Relaxed structures: amorphous SiO2/HfO2 with an oxide layer of 50% Ba and 50% Cs

Each slab has the added oxide between SiO2 below and HfO2 above. Learned potentials melted, quenched and relaxed it. DFT then relaxed only its middle, for up to 12 steps.

A slab (Ba4Cs4Hf24O102Si24), relaxed in r2SCAN:
158
Lattice="10.5 0 0 0 10.5 0 0 0 30" pbc="T T F"
O 8.869 8.301 5.25
O 10.175 5.834 5.371
O 0.759 0.532 5.507
O 6.502 7.397 5.497
O 6.655 10.052 5.5
O 6.299 2.237 5.636
O 0.396 3.266 5.553
O 8.28 4 5.651
O 0.887 8.255 5.812
Si 10.03 7.358 5.938
Si 7.415 8.677 5.894
Si 9.808 4.388 6.045
O 5.803 4.938 6.049
Si 6.811 3.659 6.243
Si 0.844 1.93 6.358
Si 6.358 0.833 6.481
Si 0.954 9.727 6.493
Si 6.037 6.415 6.692
O 2.39 1.992 6.921
O 4.859 0.7 7.197
O 2.43 9.941 7.161
O 4.779 7.23 7.334
O 7.738 0.859 7.38
O 9.678 7.114 7.501
O 7.6 8.695 7.536
O 10.159 9.803 7.515
Si 3.263 0.778 7.631
O 10.222 1.77 7.557
O 9.866 4.404 7.66
O 6.827 3.411 7.839
O 7.197 6.24 7.851
Si 9.21 0.554 8.027
Si 8.287 7.394 8.269
O 2.878 5.903 8.401
O 4.265 3.652 8.658
Si 3.914 7.117 8.677
O 1.667 3.77 8.957
Si 5.821 3.458 9.08
Si 0.117 4.208 9.065
O 3.163 0.941 9.242
O 2.921 8.359 9.155
Si 3.042 4.56 9.27
O 8.867 0.419 9.607
O 5.896 2.012 9.81
O 4.928 6.865 9.84
O 8.636 7.409 9.841
Cs 5.873 9.388 9.774
O 0.007 5.589 9.88
O 9.986 3.02 9.977
O 6.348 4.532 10.143
O 0.687 7.99 10.619
Si 2.272 8.352 10.641
Si 9.993 6.903 10.65
Si 2.827 0.896 10.827
O 3.211 4.819 10.87
Si 8.603 0.29 11.244
O 2.345 9.893 11.202
O 1.652 1.938 11.298
Si 5.762 1.757 11.402
Si 0.102 2.529 11.393
O 4.267 1.093 11.62
O 7.045 0.801 11.714
Si 6.278 4.605 11.75
O 3.05 7.413 11.698
O 8.756 9.319 11.735
O 9.662 1.33 11.944
Si 3.603 5.881 12.095
O 7.79 4.794 12.246
O 9.699 6.433 12.197
O 5.79 3.119 12.268
O 5.29 5.761 12.299
O 10.414 3.811 12.379
Si 9.297 4.941 12.846
Ba 7.224 8.119 13.361
O 2.995 5.568 13.509
Cs 0.658 9.267 13.741
O 9.217 4.854 14.413
O 8.468 9.584 14.779
Ba 1.407 5.23 15.539
O 7.488 7.077 15.637
Cs 9.097 1.836 15.787
O 10.115 6.987 16.011
Cs 4.995 2.424 16.359
Hf 8.558 5.478 16.382
Ba 5.104 6.525 16.44
Hf 8.967 8.544 16.354
O 0.001 9.829 16.848
O 6.863 4.533 16.998
O 10.071 4.331 17.083
O 3.256 4.577 17.06
O 5.517 8.954 17.203
Ba 2.966 9.735 18.131
O 8.393 8.986 18.204
O 8.473 6.059 18.365
O 5.055 0.713 18.642
O 1.187 1.012 18.611
O 8.254 0.957 18.666
O 1.458 6.191 18.665
Hf 6.551 9.78 18.654
Hf 10.037 10.277 18.778
O 4.949 5.74 18.856
Hf 2.975 4.758 18.996
Hf 10.185 5.058 19.067
Hf 6.938 4.858 19.176
O 1.141 3.732 19.56
O 3.464 2.948 19.71
O 0.518 8.87 19.709
O 6.341 3.045 19.844
O 8.719 3.816 19.754
O 3.253 8.16 19.928
O 6.078 8.553 20.027
Hf 1.553 1.931 20.308
Hf 4.885 1.684 20.356
Hf 8.178 1.988 20.377
Hf 1.454 7.308 20.434
Hf 4.898 7.087 20.458
O 10.089 1.035 20.684
O 3.109 0.674 20.837
O 10.371 6.007 20.825
O 6.667 0.661 20.855
O 3.108 5.805 20.86
O 6.549 5.813 20.86
O 1.389 1.886 22.504
O 4.893 1.881 22.503
O 8.398 1.885 22.507
O 1.393 7.136 22.516
O 4.895 7.131 22.512
O 8.4 7.134 22.511
O 1.396 4.609 22.712
O 4.893 4.605 22.701
O 8.398 4.608 22.706
O 1.397 9.856 22.703
O 4.898 9.854 22.698
O 8.401 9.857 22.701
Hf 3.147 0.471 22.983
Hf 6.649 0.472 22.987
Hf 10.148 0.475 22.989
Hf 3.146 5.723 22.999
Hf 6.645 5.722 22.992
Hf 10.147 5.725 23
Hf 1.395 3.134 24.094
Hf 4.893 3.134 24.089
Hf 8.395 3.136 24.093
Hf 1.398 8.39 24.099
Hf 4.899 8.388 24.093
Hf 8.4 8.388 24.094
O 3.143 1.84 24.454
O 6.645 1.841 24.459
O 10.145 1.843 24.464
O 3.147 4.282 24.526
O 6.642 4.282 24.516
O 10.145 4.285 24.526
O 3.147 7.095 24.47
O 6.65 7.092 24.464
O 10.147 7.095 24.474
O 3.151 9.537 24.517
O 6.649 9.534 24.515
O 10.149 9.539 24.521

A slab (Ba4Cs4Hf24O102Si24), relaxed in r2SCAN:
158
Lattice="10.5 0 0 0 10.5 0 0 0 30" pbc="T T F"
O 4.819 0.511 5.25
O 2.461 5.691 5.413
O 5.513 8.206 5.402
O 1.726 8.403 5.516
O 7.354 10.024 5.517
O 10.147 10.12 5.49
O 2.208 0.648 5.578
O 3.628 3.132 5.604
O 5.112 5.533 5.59
O 7.657 6.452 5.555
O 10.402 6.494 5.784
Si 5.764 9.775 5.845
Si 3.611 1.467 5.926
Si 3.704 4.766 6.016
Si 6.106 6.777 5.993
Si 1.202 9.896 5.996
Si 1.471 6.856 6.051
Si 8.765 9.824 6.334
Si 8.962 6.721 6.525
O 8.879 8.307 6.93
O 8.666 0.412 7.524
O 3.866 1.414 7.527
O 5.441 9.821 7.452
O 3.632 4.993 7.637
O 6.324 6.992 7.599
O 1.096 9.805 7.601
O 8.414 3.063 7.672
O 1.766 6.825 7.66
O 8.94 5.704 7.805
Si 5.03 0.634 8.343
Si 7.987 1.631 8.321
O 6.371 1.542 8.394
Si 3.048 6.274 8.481
Si 8.961 4.293 8.602
O 0.402 1.436 8.679
O 4.09 7.516 8.68
Si 5.632 7.816 8.776
O 0.04 3.918 8.962
Si 0.826 10.422 9.061
Si 0.811 2.671 9.637
O 2.431 2.59 9.739
O 4.431 0.455 9.782
O 8.492 1.566 9.842
O 10.232 9.55 9.822
O 7.945 4.36 9.893
O 2.656 5.757 9.938
O 6.475 8.485 9.878
O 2.028 0.065 10.149
Si 3.126 1.235 10.418
O 0.11 2.547 11.094
O 5.685 3.307 11.194
O 4.872 6.288 11.205
Si 9.15 1.801 11.299
Si 7.161 3.95 11.332
Cs 10.117 5.858 11.425
O 8.631 8.513 11.449
Si 9.953 9.445 11.447
Si 3.341 5.79 11.458
Si 7.05 8.967 11.468
O 6.76 10.463 11.723
O 3.589 1.698 11.865
O 9.56 0.427 12.015
O 3.375 4.28 12.049
O 8.189 2.875 12.063
O 7.095 5.324 12.187
O 0.711 8.802 12.17
Si 4.462 3.047 12.341
O 2.416 6.795 12.27
O 6.427 7.893 12.488
Si 5.842 6.386 12.577
Si 1.475 7.764 13.282
O 4.97 2.803 13.792
O 0.314 6.828 13.836
O 5.076 6.127 13.894
Ba 6.909 0.814 14.318
O 2.346 8.544 14.337
O 9.156 0.1 15.128
Cs 2.659 0.782 15.183
Cs 2.393 4.734 15.18
Cs 8.638 5.033 15.437
O 8.067 2.451 16.003
Ba 4.329 7.748 15.982
Ba 9.972 8.284 15.952
O 5.909 9.852 16.313
O 0.625 2.621 16.52
Hf 9.53 1.269 16.622
O 0.5 6.093 16.833
O 0.603 10.272 16.986
O 5.444 5.813 17.141
Ba 6.181 3.024 17.583
O 8.112 0.613 18.099
Hf 6.503 9.794 18.163
O 2.501 4.618 18.324
O 7.734 8.041 18.28
O 2.548 1.194 18.404
Hf 1.266 2.887 18.377
O 7.659 4.909 18.431
O 2.406 8.043 18.405
O 10.435 8.179 18.537
Hf 0.945 6.294 18.657
Hf 6.367 6.497 18.694
O 5.166 8.325 18.735
Hf 1.11 9.871 18.816
O 10.421 1.479 18.938
O 5.313 0.616 19.02
O 10.47 4.275 19.029
O 4.776 3.078 19.761
Hf 8.812 0.952 20.029
Hf 3.759 1.302 19.982
Hf 3.56 4.584 20.043
Hf 8.806 4.72 20.019
O 4.823 6.158 19.998
Hf 3.621 7.939 19.97
Hf 8.985 8.138 19.991
O 10.03 6.399 20.185
O 10.17 9.87 20.303
O 7.994 2.81 20.418
O 7.57 9.816 20.43
O 2.687 9.852 20.385
O 2.276 2.88 20.472
O 2.319 6.363 20.475
O 7.557 6.449 20.526
O 3.549 1.105 22.13
O 8.802 1.106 22.148
O 3.545 4.604 22.129
O 8.797 4.609 22.147
O 3.55 8.118 22.131
O 8.806 8.115 22.148
O 1.019 1.106 22.334
O 6.276 1.108 22.34
O 1.017 4.605 22.33
O 6.271 4.609 22.334
O 1.022 8.107 22.335
O 6.277 8.111 22.339
Hf 2.133 2.856 22.613
Hf 7.387 2.858 22.63
Hf 2.131 6.356 22.612
Hf 7.386 6.359 22.631
Hf 2.137 9.858 22.616
Hf 7.391 9.859 22.633
Hf 4.796 1.107 23.721
Hf 10.053 1.103 23.73
Hf 4.795 4.607 23.718
Hf 10.051 4.604 23.73
Hf 4.799 8.111 23.719
Hf 10.056 8.106 23.731
O 0.699 2.854 24.148
O 3.502 2.859 24.087
O 5.942 2.86 24.148
O 8.755 2.857 24.104
O 0.699 6.352 24.146
O 3.502 6.36 24.081
O 5.941 6.358 24.149
O 8.756 6.358 24.104
O 3.506 9.862 24.091
O 8.76 9.858 24.109
O 0.703 9.855 24.151
O 5.946 9.858 24.153

A slab (Ba4Cs4Hf24O102Si24), relaxed in r2SCAN:
158
Lattice="10.5 0 0 0 10.5 0 0 0 30" pbc="T T F"
O 3.032 5.545 5.213
O 1.016 7.548 5.248
O 3.666 2.724 5.29
O 10.329 9.98 5.439
O 8.821 7.913 5.515
O 6.169 8.656 5.638
O 4.324 0.111 5.675
O 1.853 0.997 5.821
O 9.912 2.078 5.935
O 6.963 6.157 5.878
Si 2.386 6.914 5.895
O 3.54 8.05 5.876
Si 10.304 8.427 5.917
Si 3.625 4.202 5.98
Si 3.38 1.358 6.142
Si 7.364 7.682 6.182
Si 4.714 9.126 6.219
Si 0.332 0.782 6.257
O 5.187 4.408 6.347
O 7.902 3.769 6.367
O 10.488 4.592 6.659
Si 6.7 4.818 6.724
Si 9.413 3.357 6.802
O 2.556 3.998 7.203
O 1.871 6.428 7.379
O 10.494 8.426 7.547
Si 1.29 4.928 7.615
O 3.558 1.579 7.749
O 7.48 7.823 7.781
O 4.841 9.188 7.821
O 0.295 0.471 7.86
O 6.757 5.049 8.336
O 9.469 2.91 8.363
Si 10.331 9.633 8.636
O 4.723 3.605 8.963
Si 4.155 1.985 9.15
O 1.024 4.721 9.168
Si 7.826 8.399 9.236
O 8.832 9.678 9.163
Si 5.209 9.793 9.26
O 5.402 0.921 9.364
Si 6.005 4.381 9.588
Si 8.727 3.329 9.801
O 0.981 9.718 9.841
O 6.515 9.062 9.867
O 7.087 3.213 10.02
O 8.952 4.902 10.039
O 2.987 1.425 10.204
O 4.01 9.288 10.166
O 8.515 7.405 10.281
Si 1.343 5.094 10.711
O 5.489 5.459 10.669
Si 1.907 0.236 10.797
O 2.852 5.594 10.86
O 9.324 2.477 11.022
Si 9.144 6.121 11.065
O 0.279 6.271 11.158
O 0.845 1.112 11.612
O 1.085 3.767 11.579
Si 4.229 5.889 11.715
Si 4.069 9.115 11.803
Si 0.145 2.509 12.019
O 4.131 7.498 12.042
O 2.56 9.801 11.989
O 8.435 6.025 12.483
Cs 8.162 9.889 12.476
O 5.156 9.883 12.638
Cs 5.413 2.421 12.702
O 4.373 5.057 13.03
O 10.307 2.519 13.555
Cs 0.968 7.762 13.613
Si 8.484 5.535 14.121
O 10.047 5.208 14.347
O 7.428 4.372 14.434
O 8.021 6.961 14.874
Hf 0.563 3.565 15.269
O 8.469 9.631 15.264
O 2.481 3.544 15.493
Ba 4.863 5.06 15.505
Cs 4.787 8.91 15.483
O 2.553 6.742 15.882
Si 8.441 8.166 15.939
Ba 7.878 1.952 15.975
O 10.28 2.14 16.343
O 9.982 7.815 16.445
O 0.119 4.803 16.887
Hf 1.076 6.68 17.065
O 6.187 3.302 17.222
O 7.354 8.222 17.169
Ba 10.445 10.281 17.519
Ba 3.176 3.623 18.123
O 1.725 8.079 18.4
O 8.067 0.101 18.544
O 2.123 0.29 18.614
O 5.157 5.225 18.71
O 8.425 5.408 18.699
O 4.87 7.955 18.666
O 4.997 10.49 18.697
Hf 10.197 4.198 18.81
O 1.441 5.53 18.759
Hf 6.833 4.058 18.932
Hf 6.615 9.138 18.855
O 8.697 2.814 19.006
Hf 3.288 9.16 19.139
O 0.952 2.757 19.232
Hf 8.334 1.183 20.19
O 3.44 2.355 20.247
O 6.502 2.442 20.154
O 10.189 7.636 20.239
O 6.957 7.727 20.191
Hf 1.672 1.278 20.29
Hf 4.908 6.434 20.259
Hf 4.987 1.183 20.376
Hf 8.561 6.539 20.385
Hf 1.504 6.692 20.373
O 10.223 0.471 20.554
O 3.193 7.782 20.594
O 10.208 5.059 20.735
O 6.73 5.198 20.799
O 3.261 5.293 20.791
O 3.287 10.351 20.838
O 6.741 10.377 20.761
O 1.492 1.078 22.434
O 4.999 1.08 22.429
O 8.502 1.074 22.438
O 1.488 6.325 22.434
O 4.998 6.325 22.431
O 8.494 6.324 22.434
O 1.493 3.801 22.623
O 4.995 3.803 22.624
O 8.493 3.796 22.623
O 8.503 9.05 22.626
O 1.497 9.053 22.626
O 5.001 9.055 22.614
Hf 3.243 4.921 22.916
Hf 6.747 4.921 22.918
Hf 10.242 4.92 22.916
Hf 3.25 10.172 22.912
Hf 6.753 10.172 22.913
Hf 10.249 10.173 22.923
Hf 1.495 2.336 24.015
Hf 4.997 2.338 24.013
Hf 8.495 2.336 24.019
Hf 1.494 7.587 24.015
Hf 4.997 7.59 24.008
Hf 8.496 7.585 24.016
O 3.251 1.048 24.38
O 6.747 1.049 24.382
O 10.25 1.047 24.395
O 3.244 3.489 24.443
O 6.744 3.49 24.447
O 10.243 3.488 24.444
O 3.244 6.3 24.38
O 6.747 6.299 24.386
O 10.244 6.296 24.386
O 3.25 8.739 24.437
O 6.745 8.74 24.438
O 10.247 8.738 24.451

A slab (Ba4Cs4Hf24O102Si24), relaxed in r2SCAN:
158
Lattice="10.5 0 0 0 10.5 0 0 0 30" pbc="T T F"
O 9.397 2.346 5.189
O 0.727 4.237 5.223
O 8.346 4.826 5.196
Si 9.644 3.925 5.591
O 1.41 1.772 5.659
O 10.32 10.194 5.68
O 6.551 6.678 5.803
O 3.377 3.662 5.866
Si 10.37 1.303 5.975
Si 1.814 3.294 6.069
O 2.364 9.515 6.184
Si 7.235 5.285 6.313
O 4.699 8.564 6.408
O 6.019 4.172 6.458
Si 0.819 9.331 6.635
O 4.219 6.012 6.728
Si 5.361 7.169 6.795
Si 4.443 4.417 6.85
O 0.429 7.787 6.963
O 9.6 4.135 7.178
Si 3.451 9.07 7.312
O 9.992 1.498 7.557
O 1.483 3.366 7.667
O 7.773 5.666 7.822
O 2.749 7.837 8.15
O 0.869 9.965 8.135
Si 0.24 4.218 8.296
Si 1.226 7.245 8.312
O 5.928 7.349 8.322
O 4.053 10.207 8.315
O 4.112 3.984 8.375
O 0.948 5.666 8.408
Si 10.428 0.563 8.81
Si 7.005 6.341 9.071
O 8.779 0.782 9.5
O 6.276 2.611 9.545
O 10.038 3.62 9.602
Si 5.156 3.834 9.624
O 6.319 10.486 9.623
O 0.707 7.882 9.7
O 6.093 5.184 9.773
Si 4.73 10.246 9.789
Si 7.269 1.254 9.992
O 0.811 0.816 10.153
O 7.946 6.935 10.257
O 4.065 1.047 10.485
O 4.048 4.123 10.802
O 4.441 8.977 10.798
O 2.35 6.288 10.984
Si 10.345 3.615 11.19
Si 1.221 7.466 11.182
O 1.364 4.047 11.274
O 7.284 1.526 11.612
Si 2.732 4.796 11.609
Si 0.835 1.078 11.788
Si 8.627 7.388 11.757
O 9.294 4.582 11.872
O 10.274 7.166 11.893
O 2.094 8.603 11.935
Si 3.742 1.356 12.04
O 10.15 2.209 11.954
O 2.237 1.861 12.142
Ba 5.391 6.199 12.192
O 8.105 8.792 12.207
Si 3.649 8.963 12.275
O 4.858 2.359 12.591
Si 6.463 2.339 12.799
O 6.898 3.934 12.75
O 7.942 6.33 12.885
O 0.561 10.481 12.872
O 3.81 10.471 12.881
Si 8.311 4.734 13.146
O 3.239 4.963 13.081
O 4.292 8.041 13.39
Ba 8.808 0.095 13.786
O 6.804 1.633 14.164
O 8.772 4.383 14.595
Cs 2.03 9.654 15.505
Cs 3.502 5.932 15.621
Ba 5.965 9.718 15.592
Cs 9.343 7.188 15.807
Cs 0.74 3.104 16.067
Ba 7.264 2.936 16.398
O 8.072 0.351 16.458
O 4.273 0.426 16.561
O 1 5.836 16.62
O 8.979 4.086 18.116
O 6.174 9.598 18.214
O 9.88 9.52 18.35
O 6.241 1.635 18.412
O 9.773 1.566 18.435
O 6.125 4.364 18.39
O 2.895 4.453 18.356
O 2.529 9.674 18.41
Hf 8.004 0.273 18.498
Hf 4.379 0.397 18.544
O 2.52 1.678 18.462
Hf 1.152 5.784 18.543
O 6.202 6.85 18.465
O 2.886 6.961 18.487
O 9.62 6.682 18.587
Hf 0.911 0.334 18.994
Hf 4.493 5.598 18.997
Hf 7.859 5.562 18.974
O 0.797 4.134 19.728
Hf 9.561 3.005 19.877
Hf 2.644 3.052 19.918
Hf 6.194 8.345 19.906
Hf 6.158 2.933 19.983
Hf 9.709 8.22 19.967
Hf 2.706 8.345 19.997
O 7.966 9.39 20.035
O 4.454 9.445 20.076
O 7.933 1.639 20.332
O 4.407 1.683 20.31
O 4.443 4.183 20.364
O 7.867 4.202 20.406
O 1.004 6.951 20.354
O 0.923 9.454 20.418
O 0.902 1.729 20.48
O 7.908 6.942 20.482
O 4.475 6.95 20.485
O 2.679 2.835 22.087
O 6.179 2.837 22.088
O 9.673 2.839 22.089
O 2.678 8.086 22.099
O 6.18 8.088 22.1
O 9.671 8.09 22.101
O 2.68 0.308 22.284
O 6.181 0.308 22.288
O 9.68 0.31 22.288
O 2.681 5.561 22.291
O 6.183 5.562 22.292
O 9.681 5.563 22.295
Hf 0.93 1.424 22.57
Hf 4.432 1.423 22.57
Hf 7.93 1.426 22.573
Hf 0.931 6.676 22.584
Hf 4.433 6.675 22.584
Hf 7.93 6.679 22.587
Hf 2.681 4.086 23.673
Hf 6.182 4.085 23.675
Hf 9.681 4.087 23.676
Hf 2.681 9.342 23.679
Hf 6.181 9.341 23.682
Hf 9.68 9.343 23.683
O 0.93 2.793 24.041
O 4.431 2.792 24.042
O 7.929 2.793 24.048
O 0.934 5.234 24.107
O 4.431 5.232 24.106
O 7.932 5.234 24.108
O 0.928 8.047 24.054
O 4.43 8.046 24.056
O 7.928 8.047 24.062
O 0.932 10.489 24.101
O 4.429 10.488 24.102
O 7.931 10.49 24.104

A slab (Ba4Cs4Hf24O102Si24), relaxed in r2SCAN:
158
Lattice="10.5 0 0 0 10.5 0 0 0 30" pbc="T T F"
O 9.19 0.723 5.174
O 6.332 1.3 5.154
O 3.861 0.31 5.317
O 1.359 10.039 5.4
O 3.289 8.157 5.581
O 3.444 5.372 5.733
Si 7.74 1.018 5.928
Si 10.483 0.13 6.046
Si 4.929 1.329 6.008
Si 2.856 9.693 5.963
O 4.402 2.863 6.088
Si 3.821 6.833 6.36
O 5.456 6.79 6.377
O 7.414 4.981 6.647
O 1.947 3.514 6.733
Si 3.469 4.04 6.683
O 8.003 7.577 6.743
O 7.447 10.14 6.71
O 0.426 1.409 6.916
O 7.867 2.301 6.915
O 9.841 3.925 6.881
O 9.927 9.384 6.919
Si 6.879 6.454 7.072
Si 0.567 2.962 7.307
Si 8.284 3.799 7.342
Si 8.409 9.022 7.348
O 5.157 0.792 7.541
O 3.045 9.826 7.593
O 3.082 6.84 7.838
O 3.98 4.497 8.188
O 5.314 8.679 8.361
Si 4.472 10.071 8.367
O 6.716 6.516 8.691
O 0.556 2.949 8.925
O 8.104 3.951 8.934
O 8.279 9.181 8.94
Si 3.358 5.788 9.004
Si 5.707 7.493 9.452
O 1.913 5.524 9.651
O 4.321 0.035 9.895
O 2.934 2.331 9.908
O 4.435 6.584 9.975
Si 1.362 2.536 10.227
Si 8.584 3.877 10.5
O 9.672 5.116 10.532
Si 7.962 9.005 10.544
O 0.894 1.01 10.594
O 6.585 8.088 10.674
Si 3.903 1.348 10.761
Si 0.766 5.306 10.79
O 5.154 2.27 11.102
O 9.304 2.581 11.242
O 9.269 8.336 11.223
O 1.237 3.795 11.309
O 7.188 4.065 11.302
O 7.492 10.332 11.368
O 0.865 6.687 11.654
Si 1.432 0.413 12.004
O 3.062 0.658 12.007
Si 6.077 3.167 12.11
Si 0.009 7.996 12.249
O 1.041 9.349 12.23
Si 9.751 2.185 12.835
Si 7.448 0.495 12.876
O 6.813 1.979 12.926
O 0.785 1.488 13.046
O 5.265 4.181 13.009
Cs 4.582 8.002 13.018
O 9.005 0.762 13.251
O 10.092 7.685 13.731
O 9.494 3.383 13.795
O 6.775 10.136 14.039
Cs 1.382 4.909 14.227
Si 4.685 4.369 14.618
O 3.966 5.83 14.619
O 3.637 3.181 14.894
Ba 8.214 5.556 14.887
Ba 0.087 9.705 15.324
O 6.845 7.602 15.375
O 5.987 4.4 15.576
Hf 6.932 9.371 15.943
Cs 7.9 2.215 16.259
Ba 3.715 1.303 16.578
Ba 4.875 6.795 16.851
O 5.263 9.634 16.872
O 8.643 9.737 16.888
O 1.789 9.989 16.932
O 9.048 4.919 17.077
Cs 1.573 4.419 17.703
O 3.87 2.844 18.702
O 9.992 2.911 18.669
O 3.809 5.591 18.745
O 6.92 0.305 18.785
O 6.903 3.048 18.841
O 6.737 5.579 18.784
O 3.535 8.22 18.809
O 6.928 8.256 18.76
O 10.457 8.574 18.833
O 3.571 0.243 18.904
Hf 8.537 4.378 18.866
Hf 1.893 9.518 18.865
Hf 8.566 9.516 19.033
Hf 5.25 9.641 19.211
Hf 5.215 4.316 19.358
O 1.38 0.673 19.878
O 1.537 6.005 20.099
O 8.94 5.952 20.092
O 8.928 0.612 20.214
Hf 3.423 1.762 20.321
Hf 3.4 6.84 20.33
Hf 7.031 1.691 20.358
Hf 10.476 2.043 20.365
Hf 6.929 6.929 20.356
Hf 0.042 7.205 20.42
O 5.265 0.587 20.646
O 1.768 3.012 20.842
O 5.214 5.785 20.819
O 5.281 8.324 20.789
O 1.778 8.442 20.819
O 8.61 8.388 20.8
O 5.198 3.049 20.906
O 8.634 3.148 20.864
O 3.465 1.942 22.493
O 6.967 1.941 22.492
O 10.468 1.941 22.491
O 3.466 7.191 22.496
O 6.964 7.193 22.496
O 10.469 7.192 22.495
O 3.466 4.463 22.689
O 6.967 4.463 22.687
O 10.466 4.463 22.684
O 3.469 9.715 22.685
O 6.965 9.713 22.689
O 10.466 9.712 22.686
Hf 1.715 3.345 22.977
Hf 5.216 3.346 22.977
Hf 8.716 3.345 22.976
Hf 1.717 8.595 22.979
Hf 5.215 8.594 22.982
Hf 8.716 8.595 22.981
Hf 3.468 0.68 24.074
Hf 6.967 0.678 24.075
Hf 10.467 0.68 24.073
Hf 3.465 5.929 24.077
Hf 6.966 5.929 24.075
Hf 10.467 5.928 24.074
O 1.715 1.969 24.449
O 5.217 1.963 24.444
O 8.716 1.965 24.445
O 8.716 7.216 24.449
O 1.713 4.778 24.503
O 5.217 4.774 24.506
O 8.717 4.776 24.504
O 1.716 7.219 24.452
O 5.213 7.214 24.452
O 1.717 10.029 24.502
O 5.215 10.023 24.511
O 8.717 10.025 24.507

A slab (Ba4Cs4Hf24O102Si24), relaxed in r2SCAN:
158
Lattice="10.5 0 0 0 10.5 0 0 0 30" pbc="T T F"
O 3.067 4.83 5.246
O 4.667 7.1 5.314
O 5.625 4.54 5.366
O 2.52 8.545 5.441
O 5.421 1.825 5.626
O 1.335 2.779 5.655
O 0.708 10.421 5.698
Si 4.436 5.567 5.76
O 0.04 7.7 5.775
O 4.965 9.688 5.758
O 9.241 5.176 5.886
Si 4.02 8.399 6.05
O 3.071 0.876 6.147
O 7.597 3.036 6.125
Si 5.995 3.208 6.23
Si 1.106 8.886 6.158
Si 1.522 1.25 6.261
Si 2.011 4.146 6.288
Si 4.64 0.647 6.392
Si 10.241 6.297 6.553
O 1.077 5.396 6.742
Si 8.636 4.002 6.855
O 4.352 5.691 7.38
O 9.753 3.099 7.596
O 2.792 3.655 7.641
O 3.855 8.33 7.68
O 1.115 1.322 7.806
O 5.402 3.393 7.755
O 1.316 8.785 7.785
O 5.012 0.699 7.976
O 7.817 4.798 8.012
O 9.558 6.74 7.973
Si 4.153 4.334 8.239
Si 10.461 2.067 8.614
Si 2.661 8.774 8.702
Si 8.626 5.834 8.941
O 2.784 10.377 9.1
O 9.527 0.858 9.23
Si 4.316 0.401 9.474
O 7.639 6.807 9.668
O 4.105 4.705 9.769
O 0.584 2.84 9.899
O 7.601 9.488 9.864
O 9.533 4.999 10.002
O 2.756 7.992 10.094
Si 8.272 0.454 10.257
O 4.201 1.745 10.435
O 7.331 1.699 10.418
O 4.751 9.638 10.362
Si 7.176 8.073 10.559
Si 0.242 4.181 10.793
O 1.605 5.079 10.794
O 5.683 7.544 10.861
Si 3.223 5.072 11.084
Si 4.15 8.065 11.082
Ba 1.299 0.294 11.601
O 9.056 0.098 11.691
Ba 7.54 3.757 11.727
O 3.669 6.462 11.706
O 8.001 7.932 11.942
Si 4.034 2.259 12.021
O 3.561 3.832 12.061
O 10.147 3.828 12.213
O 3.803 8.759 12.552
O 3.01 1.39 12.83
O 5.501 2.384 12.804
Si 8.887 0.231 13.322
Si 7.72 7.883 13.546
O 5.65 10.392 13.531
O 7.79 1.441 13.592
Cs 0.813 6.364 13.583
Si 4.863 9.004 13.749
O 6.09 7.913 13.825
O 10.353 0.443 13.886
Si 6.149 1.377 13.942
O 8.27 9.384 14.058
O 8.508 6.729 14.246
O 4.058 8.938 15.149
O 5.893 1.685 15.459
Cs 10.139 2.918 15.616
Cs 3.661 3.415 16.14
Ba 0.348 9.671 16.302
O 2.094 6.421 16.545
Hf 3.693 7.501 16.529
Ba 6.797 9.885 16.492
O 5.2 6.417 16.756
O 1.701 1.104 17.001
O 8.924 0.661 17.082
Cs 8.753 6.291 17.122
O 0.414 7.713 18.436
O 6.731 8.108 18.429
O 0.403 4.86 18.536
O 3.563 7.796 18.458
O 6.82 5.125 18.672
Hf 1.767 6.311 18.748
O 3.673 5.237 18.791
O 0.174 10.192 18.84
O 3.719 10.309 18.776
O 6.955 0.344 18.913
Hf 1.897 0.938 18.901
Hf 5.447 6.523 18.877
Hf 9.067 1.021 19.023
O 3.36 2.353 19.251
Hf 5.161 1.086 19.415
O 8.541 2.914 19.475
O 0.4 2.107 19.633
Hf 10.458 3.954 20.218
Hf 0.109 8.725 20.237
Hf 7.153 8.974 20.239
O 5.596 2.774 20.313
Hf 3.757 4.001 20.333
Hf 7.167 4.118 20.299
O 8.8 7.909 20.302
Hf 3.532 8.867 20.343
O 1.915 7.59 20.472
O 5.324 7.855 20.495
O 1.848 4.811 20.716
O 8.804 10.414 20.736
O 5.355 5.241 20.805
O 1.946 10.242 20.758
O 8.885 5.074 20.855
O 5.26 10.36 20.875
O 7.11 9.143 22.449
O 0.111 3.893 22.453
O 3.608 3.891 22.454
O 7.108 3.892 22.452
O 0.11 9.143 22.451
O 3.608 9.142 22.452
O 0.111 1.17 22.645
O 3.61 1.169 22.646
O 7.109 1.169 22.645
O 0.111 6.42 22.646
O 3.61 6.418 22.649
O 7.111 6.419 22.645
Hf 1.859 0.057 22.936
Hf 5.359 0.056 22.935
Hf 8.86 0.057 22.934
Hf 1.859 5.306 22.938
Hf 5.36 5.305 22.937
Hf 8.86 5.306 22.936
Hf 0.111 2.641 24.035
Hf 3.61 2.641 24.037
Hf 7.11 2.641 24.036
Hf 0.11 7.893 24.036
Hf 3.611 7.892 24.036
Hf 7.111 7.892 24.033
O 1.857 3.936 24.412
O 5.359 3.937 24.412
O 8.86 3.935 24.409
O 1.858 9.187 24.41
O 5.361 9.187 24.409
O 8.858 9.186 24.407
O 1.861 1.494 24.46
O 5.36 1.496 24.46
O 8.859 1.494 24.459
O 1.86 6.745 24.462
O 5.361 6.747 24.459
O 8.86 6.745 24.461
